Relaxed crystal structures

Sr8MnHf7N16 (C2/m), relaxed in r2SCANh:
{"group": "C2/m", "cell": {"a": 11.506, "b": 13.275, "c": 7.019, "beta": 123.17}, "sites": [["Sr", "2a", 0, 0, 0], ["Sr", "2b", 0, 0.5, 0], ["Sr", "4g", 0, 0.2491, 0], ["Sr", "8j", 0.2472, 0.1238, 0.9948], ["Mn", "2c", 0, 0, 0.5], ["Hf", "2d", 0, 0.5, 0.5], ["Hf", "4h", 0, 0.2492, 0.5], ["Hf", "8j", 0.2484, 0.1243, 0.4997], ["N", "4i", 0.2294, 0, 0.6953], ["N", "4i", 0.2668, 0, 0.3017], ["N", "8j", 0.0171, 0.123, 0.3048], ["N", "8j", 0.0168, 0.3747, 0.2996], ["N", "8j", 0.2335, 0.2499, 0.6998]]}

Sr8Hf7GeN16 (C2/m), no spin, relaxed in r2SCANh:
{"group": "C2/m", "cell": {"a": 11.526, "b": 13.297, "c": 7.018, "beta": 123.2}, "sites": [["Sr", "2a", 0, 0, 0], ["Sr", "2b", 0, 0.5, 0], ["Sr", "4g", 0, 0.2484, 0], ["Sr", "8j", 0.2472, 0.1238, 0.9935], ["Ge", "2c", 0, 0, 0.5], ["Hf", "2d", 0, 0.5, 0.5], ["Hf", "4h", 0, 0.2501, 0.5], ["Hf", "8j", 0.2495, 0.1247, 0.4993], ["N", "4i", 0.2305, 0, 0.6961], ["N", "4i", 0.2674, 0, 0.3017], ["N", "8j", 0.0171, 0.123, 0.305], ["N", "8j", 0.017, 0.3746, 0.3003], ["N", "8j", 0.2335, 0.2506, 0.6994]]}

Sr8Hf7VN16 (C2/m), relaxed in r2SCANh:
{"group": "C2/m", "cell": {"a": 11.449, "b": 13.311, "c": 7.019, "beta": 123.1}, "sites": [["Sr", "2a", 0, 0, 0], ["Sr", "2b", 0, 0.5, 0], ["Sr", "4g", 0, 0.2496, 0], ["Sr", "8j", 0.2473, 0.376, 0.996], ["Hf", "2c", 0, 0, 0.5], ["Hf", "4h", 0, 0.2516, 0.5], ["Hf", "8j", 0.2463, 0.375, 0.496], ["V", "2d", 0, 0.5, 0.5], ["N", "4i", 0.2341, 0, 0.6979], ["N", "4i", 0.2842, 0, 0.3149], ["N", "8j", 0.0165, 0.3748, 0.3026], ["N", "8j", 0.0177, 0.1241, 0.2997], ["N", "8j", 0.2337, 0.2497, 0.6997]]}

Sr8Hf7VN16 (C2/m), relaxed in PBEsol:
{"group": "C2/m", "cell": {"a": 11.388, "b": 13.142, "c": 6.967, "beta": 123.01}, "sites": [["Sr", "2a", 0, 0, 0], ["Sr", "2b", 0, 0.5, 0], ["Sr", "4g", 0, 0.2519, 0], ["Sr", "8j", 0.2481, 0.3762, 0.9965], ["Hf", "2c", 0, 0, 0.5], ["Hf", "4h", 0, 0.2515, 0.5], ["Hf", "8j", 0.2487, 0.3758, 0.5005], ["V", "2d", 0, 0.5, 0.5], ["N", "4i", 0.2339, 0, 0.6985], ["N", "4i", 0.2762, 0, 0.306], ["N", "8j", 0.0149, 0.3812, 0.3067], ["N", "8j", 0.0168, 0.1257, 0.2986], ["N", "8j", 0.2334, 0.2501, 0.7001]]}

Sr8Hf7WN16 (C2/m), relaxed in r2SCANh:
{"group": "C2/m", "cell": {"a": 11.485, "b": 13.231, "c": 7.017, "beta": 123.03}, "sites": [["Sr", "2a", 0, 0, 0], ["Sr", "2b", 0, 0.5, 0], ["Sr", "4g", 0, 0.252, 0], ["Sr", "8j", 0.2484, 0.3762, 0.9968], ["Hf", "2c", 0, 0, 0.5], ["Hf", "4h", 0, 0.2497, 0.5], ["Hf", "8j", 0.2496, 0.1248, 0.499], ["W", "2d", 0, 0.5, 0.5], ["N", "4i", 0.2332, 0, 0.698], ["N", "4i", 0.2729, 0, 0.3055], ["N", "8j", 0.0158, 0.3807, 0.3081], ["N", "8j", 0.0171, 0.126, 0.3001], ["N", "8j", 0.233, 0.2501, 0.6989]]}

Sr8GaHf7N16 (C2/m), no spin, relaxed in r2SCANh:
{"group": "C2/m", "cell": {"a": 11.534, "b": 13.324, "c": 7.035, "beta": 123.17}, "sites": [["Sr", "2a", 0, 0, 0], ["Sr", "2b", 0, 0.5, 0], ["Sr", "4g", 0, 0.2511, 0], ["Sr", "8j", 0.246, 0.1237, 0.9936], ["Ga", "2c", 0, 0, 0.5], ["Hf", "2d", 0, 0.5, 0.5], ["Hf", "4h", 0, 0.2498, 0.5], ["Hf", "8j", 0.2466, 0.1241, 0.499], ["N", "4i", 0.2366, 0, 0.6996], ["N", "4i", 0.2663, 0, 0.3009], ["N", "8j", 0.0189, 0.1278, 0.2996], ["N", "8j", 0.016, 0.3755, 0.3015], ["N", "8j", 0.2324, 0.2491, 0.699]]}

Sr8LuHf7N16 (C2/m), relaxed in r2SCANh:
{"group": "C2/m", "cell": {"a": 11.618, "b": 13.416, "c": 7.063, "beta": 123.28}, "sites": [["Sr", "2a", 0, 0, 0], ["Sr", "2b", 0, 0.5, 0], ["Sr", "4g", 0, 0.2526, 0], ["Sr", "8j", 0.2493, 0.1253, 0.9999], ["Lu", "2c", 0, 0, 0.5], ["Hf", "2d", 0, 0.5, 0.5], ["Hf", "4h", 0, 0.2507, 0.5], ["Hf", "8j", 0.2485, 0.1249, 0.4989], ["N", "4i", 0.2411, 0, 0.7012], ["N", "4i", 0.2668, 0, 0.2998], ["N", "8j", 0.0161, 0.3757, 0.3028], ["N", "8j", 0.0201, 0.1305, 0.2972], ["N", "8j", 0.2322, 0.2492, 0.6986]]}

Sr8Hf7ZrN16 (C2/m), relaxed in r2SCANh:
{"group": "C2/m", "cell": {"a": 11.575, "b": 13.365, "c": 7.05, "beta": 123.19}, "sites": [["Sr", "2a", 0, 0, 0], ["Sr", "2b", 0, 0.5, 0], ["Sr", "4g", 0, 0.2496, 0], ["Sr", "8j", 0.2499, 0.1251, 0.9997], ["Hf", "2c", 0, 0, 0.5], ["Hf", "4h", 0, 0.2497, 0.5], ["Hf", "8j", 0.2499, 0.1251, 0.5002], ["Zr", "2d", 0, 0.5, 0.5], ["N", "4i", 0.2328, 0, 0.6986], ["N", "4i", 0.2659, 0, 0.3011], ["N", "8j", 0.0171, 0.1249, 0.3019], ["N", "8j", 0.0176, 0.3742, 0.301], ["N", "8j", 0.2327, 0.25, 0.6983]]}

Sr8AlHf7N16 (C2/m), relaxed in r2SCANh:
{"group": "C2/m", "cell": {"a": 11.508, "b": 13.292, "c": 7.022, "beta": 123.12}, "sites": [["Sr", "2a", 0, 0, 0], ["Sr", "2b", 0, 0.5, 0], ["Sr", "4g", 0, 0.2497, 0], ["Sr", "8j", 0.2468, 0.1237, 0.9952], ["Al", "2c", 0, 0, 0.5], ["Hf", "2d", 0, 0.5, 0.5], ["Hf", "4h", 0, 0.2487, 0.5], ["Hf", "8j", 0.2462, 0.1236, 0.5001], ["N", "4i", 0.2314, 0, 0.6962], ["N", "4i", 0.2664, 0, 0.3013], ["N", "8j", 0.0161, 0.3752, 0.3004], ["N", "8j", 0.0181, 0.1245, 0.3037], ["N", "8j", 0.2329, 0.2492, 0.6997]]}

Sr8Hf7TiN16 (C2/m), relaxed in r2SCANh:
{"group": "C2/m", "cell": {"a": 11.5, "b": 13.278, "c": 7.023, "beta": 123.09}, "sites": [["Sr", "2a", 0, 0, 0], ["Sr", "2b", 0, 0.5, 0], ["Sr", "4g", 0, 0.2507, 0], ["Sr", "8j", 0.2484, 0.3758, 0.9976], ["Hf", "2c", 0, 0, 0.5], ["Hf", "4h", 0, 0.2513, 0.5], ["Hf", "8j", 0.2483, 0.3758, 0.5004], ["Ti", "2d", 0, 0.5, 0.5], ["N", "4i", 0.2332, 0, 0.6979], ["N", "4i", 0.2726, 0, 0.3053], ["N", "8j", 0.017, 0.1253, 0.2999], ["N", "8j", 0.0166, 0.3781, 0.3056], ["N", "8j", 0.2333, 0.2501, 0.6993]]}

Sr8CrHf7N16 (C2/m), relaxed in r2SCANh:
{"group": "C2/m", "cell": {"a": 11.525, "b": 13.232, "c": 7.012, "beta": 123.06}, "sites": [["Sr", "2a", 0, 0, 0], ["Sr", "2b", 0, 0.5, 0], ["Sr", "4g", 0, 0.249, 0], ["Sr", "8j", 0.2472, 0.1235, 0.9956], ["Cr", "2c", 0, 0, 0.5], ["Hf", "2d", 0, 0.5, 0.5], ["Hf", "4h", 0, 0.2488, 0.5], ["Hf", "8j", 0.2482, 0.1236, 0.5022], ["N", "4i", 0.2345, 0, 0.6994], ["N", "4i", 0.2668, 0, 0.3022], ["N", "8j", 0.0158, 0.3741, 0.2998], ["N", "8j", 0.0176, 0.1212, 0.3061], ["N", "8j", 0.2326, 0.2491, 0.6995]]}
